Relaxed surfaces of Hf3Se2 (P63/mmc)

Miller indices refer to the conventional cell with roughly a = 3.5 Å, c = 19.6 Å. A slab's termination, or an adsorbate's site, needn't be the most stable one. Unless it was free, the lattice is the bulk crystal's, which may come from another functional.

A (0001) slab with O2H added as an adsorbate (HHf24O2Se16), relaxed in RPBE with the first 22 atoms held:
43
Lattice="3.4998 6.0619 0 -3.4998 6.0619 0 0 0 34.7317" pbc="T T F"
Se -1.75 8.977 6.381
Se 1.75 8.977 6.381
Hf 0 4.045 8.106
Hf 0 10.107 8.106
Hf -1.75 7.05 8.187
Hf 1.75 7.05 8.187
Hf 0 2.021 10.482
Hf -1.75 5.052 10.482
Hf 1.75 5.052 10.482
Hf 0 8.083 10.482
Se 0 0 12.4
Se -1.75 3.031 12.4
Se 1.75 3.031 12.4
Se 0 6.062 12.4
Hf 0 2.021 14.258
Hf -1.75 5.052 14.258
Hf 1.75 5.052 14.258
Hf 0 8.083 14.258
Se 0 0 16.116
Se -1.75 3.031 16.116
Se 1.75 3.031 16.116
Se 0 6.062 16.116
Hf -0.004 2.022 18.028
Hf -1.751 5.049 18.038
Hf 1.755 5.049 18.027
Hf 0.001 8.083 18.031
Hf -1.757 7.091 20.347
Hf 0.024 4.045 20.353
Hf 1.747 7.055 20.354
Hf -0.027 10.098 20.373
Se -0.005 0.014 22.188
Se -1.722 3.036 22.203
Se -0.021 6.103 22.225
Se -1.75 9.035 22.378
Hf 1.786 7.075 24.044
Hf -0.047 4.178 24.164
Hf 0.086 10.03 24.152
O -1.872 5.144 24.707
Hf -1.324 7.186 24.678
Se -0.022 2.064 25.832
O -0.599 9.089 25.848
Se 0.549 6.025 26.16
H 0.04 8.784 26.518

A (0001) slab with O2H added as an adsorbate (HHf24O2Se16), relaxed in RPBE with the first 22 atoms held:
43
Lattice="3.4998 6.0619 0 -3.4998 6.0619 0 0 0 34.7317" pbc="T T F"
Se -1.75 8.977 6.381
Se 1.75 8.977 6.381
Hf 0 4.045 8.106
Hf 0 10.107 8.106
Hf -1.75 7.05 8.187
Hf 1.75 7.05 8.187
Hf 0 2.021 10.482
Hf -1.75 5.052 10.482
Hf 1.75 5.052 10.482
Hf 0 8.083 10.482
Se 0 0 12.4
Se -1.75 3.031 12.4
Se 1.75 3.031 12.4
Se 0 6.062 12.4
Hf 0 2.021 14.258
Hf -1.75 5.052 14.258
Hf 1.75 5.052 14.258
Hf 0 8.083 14.258
Se 0 0 16.116
Se -1.75 3.031 16.116
Se 1.75 3.031 16.116
Se 0 6.062 16.116
Hf 0.003 2.021 18.018
Hf -1.752 5.05 18.034
Hf 1.752 5.051 18.032
Hf -0.001 8.084 18.036
Hf 0.001 4.02 20.346
Hf 1.769 7.079 20.347
Hf -1.77 7.076 20.35
Hf -0.01 10.103 20.377
Se 0.027 6.071 22.185
Se 3.47 6.082 22.246
Se 1.752 9.067 22.214
Se 1.737 3.02 22.316
Hf 1.682 7.081 24.129
Hf -0.021 4.13 24.181
Hf -1.649 7.013 24.186
Hf -0.07 9.977 24.356
O -1.878 4.992 24.52
Se 0.088 2.029 25.84
Se 0.243 6.157 26.054
O -0.351 9.811 26.245
H -0.879 9.445 26.964
